Relaxed surfaces of Tb2OI2 (R-3m)

Miller indices refer to the conventional cell with roughly a = 3.8 Å, c = 30.1 Å. A slab's termination, or an adsorbate's site, needn't be the most stable one. Unless it was free, the lattice is the bulk crystal's, which may come from another functional.

A (0001) slab (4 I, 2 O and 4 Tb atoms), relaxed in r2SCAN+rVV10:
10
Lattice="3.786 0 0 -1.893 3.2787 0 0 0 32.2307" pbc="T T F"
I 0 0 7.69
Tb 1.893 1.093 9.821
O 0 2.186 11.017
Tb 0 0 12.214
I 1.893 1.093 14.345
I 0 2.186 17.886
Tb 0 0 20.017
O 1.893 1.093 21.213
Tb 0 2.186 22.41
I 0 0 24.541

A (10-17) slab (12 I, 6 O and 12 Tb atoms), relaxed in r2SCAN+rVV10:
30
Lattice="3.786 0 0 -1.893 12.7471 0 0 0 30.7384" pbc="T T F"
Tb 1.893 4.62 7.345
I 0 7.31 7.402
I 0 2.325 8.315
O 1.893 5.145 9.368
Tb 1.893 7.29 10.02
I 1.893 10.263 10.161
Tb 0 4.68 10.558
O 0 6.914 11.464
Tb 0 9.157 12.441
I 1.893 3.346 12.494
I 0 12.154 12.922
Tb 1.893 6.562 13.068
O 1.893 8.834 14.076
Tb 1.893 11.084 15.087
I 0 5.463 15.17
I 0 1.381 15.568
Tb 0 8.507 15.651
O 0 10.757 16.662
Tb 1.893 0.282 17.67
I 1.893 7.437 17.816
I 1.893 3.498 18.244
Tb 1.893 10.434 18.297
O 1.893 12.677 19.274
Tb 0 2.164 20.18
I 0 9.328 20.577
Tb 0 12.3 20.719
O 1.893 1.698 21.37
I 0 4.519 22.424
I 1.893 12.281 23.336
Tb 1.893 2.224 23.394

A (11-26) slab (14 I, 7 O and 14 Tb atoms), relaxed in r2SCAN+rVV10:
35
Lattice="6.5575 0 0 2.1858 10.8762 0 0 0 28.344" pbc="T T F"
I 6.623 8.129 7.1
I 2.104 0.91 8.639
Tb 4.066 8.48 8.723
I 3.27 5.643 9.065
O 2.203 9.346 9.276
Tb 6.893 10.374 9.404
Tb 7.793 7.593 10.456
O 5.517 8.897 10.473
I 6.533 4.951 11.086
Tb 3.205 9.977 11.294
I 5.454 1.345 11.587
Tb 4.46 7.077 11.873
O 2.196 8.122 12.674
Tb 6.517 9.438 12.751
I 3.238 4.522 13.02
I 2.236 0.661 13.564
Tb 7.491 6.435 13.761
O 5.465 7.582 14.172
Tb 3.438 8.728 14.583
I 6.508 3.626 14.78
I 7.691 10.641 15.325
Tb 4.413 5.725 15.593
O 2.176 7.041 15.67
Tb 6.469 8.086 16.471
I 3.289 2.942 16.757
Tb 1.167 5.186 17.05
I 4.397 10.212 17.258
O 5.412 6.267 17.871
Tb 3.136 7.57 17.888
Tb 4.036 4.789 18.94
O 2.169 5.817 19.068
I 7.659 9.521 19.279
Tb 6.864 6.684 19.621
I 6.639 3.377 19.705
I 4.307 7.034 21.244

A (11-23) slab (14 I, 7 O and 14 Tb atoms), relaxed in r2SCAN+rVV10:
35
Lattice="6.5575 0 0 -1.0929 10.3703 0 0 0 27.7618" pbc="T T F"
I 0.071 8.443 6.826
I 5.387 1.936 7.757
Tb 4.067 9.074 8.35
Tb 1.428 0.67 8.752
O 2.196 9.999 8.771
I 3.269 6.327 9.101
O 5.499 9.744 10.03
Tb 1.221 8.434 10.188
I 2.215 2.825 10.614
Tb 4.295 0.537 10.673
I -0.058 5.926 11.233
Tb 4.446 8.141 11.686
Tb 1.055 0.234 12.192
O 2.197 9.294 12.314
I 5.512 2.411 12.671
I 3.229 5.783 13.219
Tb 0.933 7.797 13.642
O 5.465 8.988 13.881
Tb 3.439 10.18 14.119
I 2.236 1.823 14.542
I -0.047 5.194 15.091
O 2.174 8.683 15.448
Tb 4.41 7.372 15.57
Tb -0.074 9.835 16.076
I 5.522 1.68 16.529
I 3.249 4.781 17.147
Tb 1.17 7.069 17.089
Tb 3.15 9.542 17.574
O 5.43 8.232 17.731
I 2.195 1.278 18.661
Tb 4.036 6.936 19.01
O 2.176 7.977 18.991
Tb 0.305 8.902 19.412
I 0.077 5.67 20.005
I 4.301 9.533 20.936
